Relaxed crystal structures

BaCuO2 (Cmcm), relaxed in r2SCAN:
{"group": "Cmcm", "cell": {"a": 5.884, "b": 9.268, "c": 4.752}, "sites": [["Ba", "4c", 0, 0.3487, 0.25], ["Cu", "4a", 0, 0, 0], ["O", "8g", 0.2247, 0.0891, 0.25]]}

Ti (P4132), no spin, relaxed in r2SCAN:
{"group": "P4_132", "cell": {"a": 7.038}, "sites": [["Ti", "12d", 0.125, 0.2092, 0.4592], ["Ti", "8c", 0.0809, 0.0809, 0.0809]]}

Ti3Cu2O (P4132), relaxed in PBEsol:
{"group": "P4_132", "cell": {"a": 6.643}, "sites": [["Ti", "12d", 0.125, 0.2069, 0.4569], ["Cu", "8c", 0.0696, 0.0696, 0.0696], ["O", "4a", 0.375, 0.375, 0.375]]}

Y3CuO6 (P-1), relaxed in r2SCAN:
{"group": "P-1", "cell": {"a": 3.579, "b": 5.394, "c": 6.826, "alpha": 91.11, "beta": 102.29, "gamma": 91.53}, "sites": [["Y", "1a", 0, 0, 0], ["Y", "2i", 0.3908, 0.468, 0.73], ["Cu", "1b", 0, 0, 0.5], ["O", "2i", 0.1236, 0.8049, 0.302], ["O", "2i", 0.1499, 0.2904, 0.388], ["O", "2i", 0.4798, 0.7428, 0.9788]]}

LuCuO3 (Pnma), relaxed in r2SCAN:
{"group": "Pnma", "cell": {"a": 6.124, "b": 6.878, "c": 5.133}, "sites": [["Lu", "4c", 0.1036, 0.25, 0.4763], ["Cu", "4a", 0, 0, 0], ["O", "4c", 0.4499, 0.25, 0.6274], ["O", "8d", 0.1544, 0.5522, 0.7026]]}
